Relaxed structures: Pm-3m ScPt3(100) on Fm-3m CaF2(110)

4 cells of ScPt3(100) on 3 of CaF2(110), with [011] along [001]; the film is strained by +2.4% and −3.4% in the plane and +0.7% along its normal. The learned potential PET-MAD placed the film on the substrate, for up to three pairs of terminations. DFT then relaxed up to 6 Å on each side of the interface, with the rest of the substrate held and the rest of the film rigid, and the same atoms of each slab alone.

The interface (30 Ca, 60 F, 36 Pt and 12 Sc atoms), relaxed in r2SCAN+rVV10:
138
Lattice="0 5.4269 0 -11.5121 0 0 0 0 43.2" pbc="T T F"
F -11.509 1.426 6.631
F -7.672 1.426 6.631
F -3.835 1.426 6.631
F -11.509 4 6.639
F -7.671 4 6.639
F -3.834 4 6.639
Ca -9.591 2.713 6.819
Ca -5.753 2.713 6.819
Ca -1.916 2.713 6.819
Ca -11.511 0 8.49
Ca -7.673 0 8.49
Ca -3.836 0 8.49
F -9.591 1.349 8.593
F -5.754 1.349 8.593
F -1.917 1.349 8.593
F -9.591 4.078 8.595
F -5.754 4.078 8.595
F -1.916 4.078 8.595
F -11.511 1.355 10.476
F -7.673 1.355 10.476
F -3.836 1.355 10.476
Ca -9.593 2.713 10.512
Ca -5.755 2.713 10.512
Ca -1.918 2.713 10.512
F -7.674 4.071 10.477
F -3.836 4.071 10.477
F 0.001 4.071 10.477
Ca -7.675 0 12.406
Ca -3.837 0 12.406
Ca 0 0 12.406
F -9.593 1.357 12.406
F -5.756 1.357 12.406
F -1.919 1.357 12.406
F -9.593 4.07 12.406
F -5.756 4.07 12.406
F -1.919 4.07 12.406
F -7.675 1.357 14.325
F -3.837 1.357 14.325
F 0 1.357 14.325
Ca -9.593 2.713 14.325
Ca -5.756 2.713 14.325
Ca -1.919 2.713 14.325
F -7.675 4.07 14.325
F -3.837 4.07 14.325
F 0 4.07 14.325
Ca -7.675 0 16.244
Ca -3.837 0 16.244
Ca 0 0 16.244
F -9.593 1.357 16.244
F -5.756 1.357 16.244
F -1.919 1.357 16.244
F -9.593 4.07 16.244
F -5.756 4.07 16.244
F -1.919 4.07 16.244
F -7.675 1.357 18.162
F -3.837 1.357 18.162
F 0 1.357 18.162
Ca -9.593 2.713 18.162
Ca -5.756 2.713 18.162
Ca -1.919 2.713 18.162
F -7.675 4.07 18.162
F -3.837 4.07 18.162
F 0 4.07 18.162
Ca -11.508 0.004 20.074
Ca -7.654 0 20.073
Ca -3.86 0 20.069
F -1.91 1.333 20.08
F -9.526 1.378 20.077
F -5.82 1.374 20.108
F -5.687 4.049 20.096
F -9.597 4.095 20.086
F -1.988 4.054 20.084
F -3.949 1.282 21.934
F -11.365 1.374 21.939
F -0.136 4.048 21.938
F -7.525 4.157 21.935
Ca -1.923 2.628 21.983
Ca -9.585 2.809 21.994
Ca -5.762 2.697 22.11
F -7.68 1.466 22.153
F -3.859 3.962 22.17
F -1.894 1.048 23.488
F -9.588 4.408 23.483
Ca -0.003 5.403 23.82
Ca -7.897 0.244 23.988
Ca -3.592 5.239 23.956
F -9.874 1.548 24.296
F -1.697 3.862 24.254
F -5.088 1.419 24.351
F -6.757 3.825 24.45
Sc -10.128 1.537 26.436
Sc -1.554 3.804 26.411
Sc -4.637 1.461 26.461
Sc -7.116 3.875 26.499
Pt -1.524 1.114 26.679
Pt -10.197 4.231 26.685
Pt -4.306 4.164 26.709
Pt -7.384 1.175 26.773
Pt -2.957 2.636 28.575
Pt -8.762 2.698 28.595
Pt -5.839 2.667 28.609
Pt -0.103 2.668 28.56
Pt -8.757 5.389 28.72
Pt -5.837 5.376 28.661
Pt -2.958 5.367 28.704
Pt -0.103 5.381 28.685
Sc -10.175 1.318 30.62
Pt -7.284 1.333 30.629
Sc -4.403 1.301 30.62
Pt -1.526 1.32 30.633
Pt -10.185 4.012 30.639
Sc -7.295 4.031 30.62
Pt -4.415 3.999 30.632
Sc -1.537 4.013 30.614
Pt -8.73 2.666 32.614
Pt -5.852 2.666 32.614
Pt -2.974 2.666 32.614
Pt -0.096 2.666 32.614
Pt -8.73 5.38 32.614
Pt -5.852 5.38 32.614
Pt -2.974 5.38 32.614
Pt -0.096 5.38 32.614
Sc -10.166 1.31 34.647
Pt -7.292 1.31 34.584
Sc -4.41 1.31 34.647
Pt -1.535 1.31 34.584
Pt -10.17 4.023 34.584
Sc -7.288 4.023 34.647
Pt -4.414 4.023 34.584
Sc -1.532 4.023 34.647
Pt -8.729 2.666 36.512
Pt -5.851 2.667 36.513
Pt -2.973 2.666 36.512
Pt -0.095 2.667 36.513
Pt -8.729 5.38 36.513
Pt -5.851 5.38 36.512
Pt -2.973 5.38 36.513
Pt -0.095 5.38 36.512

The strained slab of Pm-3m ScPt3(100) alone (36 Pt and 12 Sc atoms), relaxed in r2SCAN+rVV10:
48
Lattice="0 5.4269 0 -11.5121 0 0 0 0 23.04" pbc="T T F"
Sc -10.152 1.312 6.605
Sc -4.396 1.312 6.605
Sc -7.274 4.026 6.605
Sc -1.518 4.026 6.605
Pt -7.274 1.312 6.664
Pt -1.518 1.312 6.664
Pt -10.152 4.026 6.664
Pt -4.396 4.026 6.664
Pt -8.713 2.669 8.608
Pt -5.835 2.669 8.608
Pt -2.957 2.669 8.608
Pt -0.079 2.669 8.608
Pt -8.713 5.382 8.608
Pt -5.835 5.383 8.608
Pt -2.957 5.382 8.608
Pt -0.079 5.383 8.608
Sc -10.152 1.312 10.591
Pt -7.274 1.312 10.598
Sc -4.396 1.312 10.591
Pt -1.518 1.312 10.598
Pt -10.152 4.026 10.598
Sc -7.274 4.026 10.591
Pt -4.396 4.026 10.598
Sc -1.518 4.026 10.591
Pt -8.713 2.668 12.581
Pt -5.835 2.669 12.581
Pt -2.957 2.668 12.581
Pt -0.079 2.669 12.581
Pt -8.713 5.382 12.581
Pt -5.835 5.382 12.581
Pt -2.957 5.382 12.581
Pt -0.079 5.382 12.581
Sc -10.149 1.312 14.614
Pt -7.274 1.312 14.551
Sc -4.393 1.312 14.614
Pt -1.518 1.312 14.551
Pt -10.152 4.026 14.551
Sc -7.271 4.026 14.614
Pt -4.396 4.026 14.551
Sc -1.515 4.026 14.614
Pt -8.712 2.669 16.478
Pt -5.834 2.669 16.479
Pt -2.956 2.669 16.478
Pt -0.078 2.669 16.479
Pt -8.712 5.383 16.479
Pt -5.834 5.382 16.478
Pt -2.956 5.383 16.479
Pt -0.078 5.382 16.478

The interface (30 Ca, 60 F, 36 Pt and 12 Sc atoms), relaxed in r2SCAN+rVV10:
138
Lattice="0 5.4269 0 -11.5121 0 0 0 0 43.2" pbc="T T F"
F -11.509 1.426 6.7
F -7.672 1.426 6.7
F -3.835 1.426 6.7
F -11.509 4 6.708
F -7.671 4 6.708
F -3.834 4 6.708
Ca -9.591 2.713 6.887
Ca -5.753 2.713 6.887
Ca -1.916 2.713 6.887
Ca -11.511 0 8.559
Ca -7.673 0 8.559
Ca -3.836 0 8.559
F -9.591 1.349 8.662
F -5.754 1.349 8.662
F -1.917 1.349 8.662
F -9.591 4.078 8.664
F -5.754 4.078 8.664
F -1.916 4.078 8.664
F -11.511 1.355 10.545
F -7.673 1.355 10.545
F -3.836 1.355 10.545
F -7.674 4.071 10.546
F -3.836 4.071 10.546
F 0.001 4.071 10.546
Ca -9.593 2.713 10.581
Ca -5.755 2.713 10.581
Ca -1.918 2.713 10.581
Ca -7.675 0 12.475
Ca -3.837 0 12.475
Ca 0 0 12.475
F -9.593 1.357 12.475
F -5.756 1.357 12.475
F -1.919 1.357 12.475
F -9.593 4.07 12.475
F -5.756 4.07 12.475
F -1.919 4.07 12.475
F -7.675 1.357 14.394
F -3.837 1.357 14.394
F 0 1.357 14.394
Ca -9.593 2.713 14.394
Ca -5.756 2.713 14.394
Ca -1.919 2.713 14.394
F -7.675 4.07 14.394
F -3.837 4.07 14.394
F 0 4.07 14.394
Ca -7.675 0 16.313
Ca -3.837 0 16.313
Ca 0 0 16.313
F -9.593 1.357 16.313
F -5.756 1.357 16.313
F -1.919 1.357 16.313
F -9.593 4.07 16.313
F -5.756 4.07 16.313
F -1.919 4.07 16.313
F -7.675 1.357 18.231
F -3.837 1.357 18.231
F 0 1.357 18.231
Ca -9.593 2.713 18.231
Ca -5.756 2.713 18.231
Ca -1.919 2.713 18.231
F -7.675 4.07 18.231
F -3.837 4.07 18.231
F 0 4.07 18.231
F -9.591 1.357 20.149
F -5.759 1.358 20.15
F -9.59 4.067 20.15
F -5.759 4.067 20.149
Ca -7.675 5.426 20.124
Ca -3.838 5.425 20.126
Ca 0 5.426 20.125
F -1.919 1.355 20.151
F -1.919 4.069 20.151
F -11.498 1.361 22.035
F -7.675 1.359 22.039
F -3.851 1.361 22.035
F -11.497 4.06 22.034
F -7.675 4.061 22.039
F -3.852 4.059 22.035
Ca -9.59 2.71 22.109
Ca -5.76 2.71 22.109
Ca -1.919 2.71 22.115
Ca -3.827 5.423 23.842
Ca -0.01 5.423 23.842
F -1.918 1.302 23.938
F -1.918 4.115 23.939
Ca -7.675 5.422 23.852
F -9.581 1.307 23.988
F -5.769 1.306 23.987
F -9.58 4.107 23.989
F -5.77 4.109 23.989
Pt -9.136 1.342 26.571
Pt -6.227 1.342 26.572
Pt -9.139 4.05 26.57
Pt -6.226 4.051 26.571
Pt -3.349 1.351 26.667
Pt -0.504 1.352 26.665
Pt -3.349 4.042 26.666
Pt -0.504 4.042 26.664
Sc -7.683 2.697 28.454
Sc -10.529 5.41 28.495
Pt -7.682 5.411 28.532
Sc -4.837 5.41 28.497
Pt -10.556 2.697 28.566
Pt -4.809 2.697 28.567
Sc -1.926 2.697 28.59
Pt -1.926 5.41 28.583
Pt -9.109 1.342 30.537
Pt -6.256 1.342 30.538
Pt -9.108 4.052 30.537
Pt -6.256 4.051 30.538
Pt -3.378 1.337 30.553
Pt -0.473 1.337 30.553
Pt -3.378 4.057 30.553
Pt -0.474 4.056 30.553
Pt -10.559 2.698 32.526
Sc -7.684 2.696 32.529
Pt -4.802 2.698 32.526
Sc -1.928 2.696 32.529
Sc -10.562 5.409 32.529
Pt -7.681 5.411 32.526
Sc -4.806 5.409 32.529
Pt -1.924 5.411 32.526
Pt -9.123 1.341 34.533
Pt -6.242 1.342 34.534
Pt -3.366 1.341 34.533
Pt -0.486 1.342 34.534
Pt -9.12 4.056 34.534
Pt -6.245 4.054 34.533
Pt -3.364 4.056 34.534
Pt -0.488 4.054 34.533
Pt -10.563 2.7 36.49
Pt -4.807 2.7 36.49
Pt -7.685 5.413 36.49
Pt -1.929 5.413 36.49
Sc -7.684 2.699 36.58
Sc -1.928 2.699 36.58
Sc -10.562 5.412 36.58
Sc -4.806 5.412 36.58

The strained slab of Pm-3m ScPt3(100) alone (36 Pt and 12 Sc atoms), relaxed in r2SCAN+rVV10:
48
Lattice="0 5.4269 0 -11.5121 0 0 0 0 23.04" pbc="T T F"
Pt -9.122 1.335 6.528
Pt -6.244 1.335 6.528
Pt -3.365 1.335 6.528
Pt -0.488 1.335 6.528
Pt -9.122 4.048 6.528
Pt -6.244 4.048 6.528
Pt -3.365 4.048 6.528
Pt -0.488 4.048 6.528
Sc -7.682 2.691 8.421
Sc -1.926 2.691 8.421
Sc -10.561 5.405 8.421
Sc -4.805 5.405 8.421
Pt -10.56 2.692 8.455
Pt -4.804 2.692 8.455
Pt -7.682 5.405 8.455
Pt -1.926 5.405 8.455
Pt -9.121 1.334 10.445
Pt -6.242 1.335 10.446
Pt -3.365 1.334 10.445
Pt -0.486 1.335 10.446
Pt -9.12 4.048 10.446
Pt -6.243 4.048 10.446
Pt -3.364 4.048 10.446
Pt -0.487 4.048 10.446
Pt -10.558 2.692 12.427
Sc -7.684 2.69 12.431
Pt -4.802 2.692 12.427
Sc -1.928 2.69 12.431
Sc -10.562 5.404 12.431
Pt -7.68 5.406 12.427
Sc -4.806 5.404 12.431
Pt -1.924 5.406 12.427
Pt -9.122 1.335 14.435
Pt -6.241 1.337 14.435
Pt -3.366 1.335 14.435
Pt -0.485 1.337 14.435
Pt -6.244 4.049 14.435
Pt -0.488 4.049 14.435
Pt -9.119 4.05 14.435
Pt -3.363 4.05 14.435
Pt -10.562 2.694 16.391
Pt -4.806 2.694 16.391
Pt -7.684 5.408 16.391
Pt -1.928 5.408 16.391
Sc -7.684 2.693 16.481
Sc -1.928 2.693 16.481
Sc -10.562 5.407 16.481
Sc -4.806 5.407 16.481
